Relaxed structures: Fm-3m Cu(110) on F-43m SiC(110)

3 cells of Cu(110) on 2 of SiC(110), with [1-1-2] along [001]; the film is strained by −0.5% and −0.5% in the plane and +0.6% along its normal. The learned potential PET-MAD placed the film on the substrate, for up to three pairs of terminations. DFT then relaxed up to 6 Å on each side of the interface, with the rest of the substrate held and the rest of the film rigid, and the same atoms of each slab alone.

The interface (C24Cu30Si24), relaxed in r2SCAN+rVV10:
78
Lattice="0 4.3503 0 -6.1523 0 0 0 0 43.2" pbc="T T F"
C -3.079 1.129 6.764
C -0.002 1.129 6.764
Si -4.618 1.952 7.001
Si -1.542 1.952 7.001
Si -3.077 0.003 8.233
Si -0.001 0.003 8.233
C -4.616 3.291 8.271
C -1.54 3.291 8.271
C -3.078 1.085 9.815
C -0.002 1.085 9.815
Si -4.616 2.173 9.841
Si -1.539 2.173 9.841
Si -3.077 0.003 11.356
Si -0.001 0.003 11.356
C -4.616 3.267 11.36
C -1.54 3.267 11.36
C -3.076 1.088 12.895
C 0 1.088 12.895
Si -4.614 2.175 12.895
Si -1.538 2.175 12.895
Si -3.076 0 14.432
Si 0 0 14.432
C -4.614 3.263 14.432
C -1.538 3.263 14.432
C -3.076 1.088 15.971
C 0 1.088 15.971
Si -4.614 2.175 15.971
Si -1.538 2.175 15.971
Si -3.076 0 17.509
Si 0 0 17.509
C -4.614 3.263 17.509
C -1.538 3.263 17.509
C -3.076 1.09 19.048
C -0.002 1.089 19.045
Si -4.614 2.176 19.046
Si -1.54 2.176 19.05
Si -3.075 0.002 20.586
C -4.612 3.271 20.578
C -1.544 3.26 20.594
Si -0.004 4.347 20.578
C -6.144 1.118 22.094
C -3.086 1.09 22.138
Si -4.615 2.182 22.114
Si -1.545 2.182 22.154
Si -6.112 0.032 23.625
C -1.503 3.338 23.627
Si -3.149 4.279 23.649
C -4.65 3.2 23.679
Cu -0.211 2.201 24.841
Cu -3.955 1.729 25.18
Cu -1.65 0.084 25.394
Cu -3.794 3.843 26.484
Cu -5.852 0.75 26.607
Cu -1.856 2.222 26.584
Cu -5.894 2.966 27.739
Cu -1.79 0.064 27.849
Cu -3.856 1.6 27.783
Cu -3.868 3.736 29.031
Cu -5.897 0.811 29.071
Cu -1.793 2.264 29.072
Cu -1.809 0.095 30.326
Cu -3.852 1.551 30.31
Cu -5.901 2.994 30.313
Cu -5.906 0.822 31.575
Cu -1.804 2.272 31.575
Cu -3.855 3.723 31.575
Cu -1.805 0.097 32.818
Cu -3.856 1.547 32.818
Cu -5.906 2.997 32.818
Cu -5.904 0.821 34.06
Cu -1.802 2.271 34.06
Cu -3.853 3.721 34.06
Cu -1.804 0.093 35.355
Cu -3.854 1.543 35.355
Cu -5.905 2.993 35.355
Cu -5.907 0.818 36.5
Cu -1.805 2.268 36.5
Cu -3.856 3.718 36.5

The strained slab of Fm-3m Cu(110) alone (Cu30), relaxed in r2SCAN+rVV10:
30
Lattice="0 4.3503 0 -6.1523 0 0 0 0 25.6" pbc="T T F"
Cu -1.805 0.115 7.209
Cu -3.857 1.564 7.209
Cu -5.907 3.014 7.21
Cu -5.907 0.839 8.351
Cu -1.806 2.29 8.35
Cu -3.855 3.739 8.351
Cu -1.804 0.115 9.665
Cu -3.855 1.564 9.664
Cu -5.906 3.015 9.665
Cu -5.906 0.84 10.908
Cu -1.805 2.291 10.908
Cu -3.856 3.74 10.908
Cu -1.806 0.116 12.167
Cu -3.856 1.566 12.167
Cu -5.907 3.016 12.167
Cu -5.908 0.842 13.425
Cu -1.806 2.292 13.425
Cu -3.857 3.742 13.425
Cu -1.807 0.117 14.668
Cu -3.857 1.567 14.668
Cu -5.908 3.017 14.668
Cu -5.906 0.841 15.911
Cu -1.804 2.291 15.911
Cu -3.855 3.741 15.911
Cu -1.806 0.113 17.205
Cu -3.857 1.563 17.205
Cu -5.907 3.013 17.205
Cu -5.909 0.837 18.351
Cu -1.807 2.287 18.351
Cu -3.858 3.737 18.351
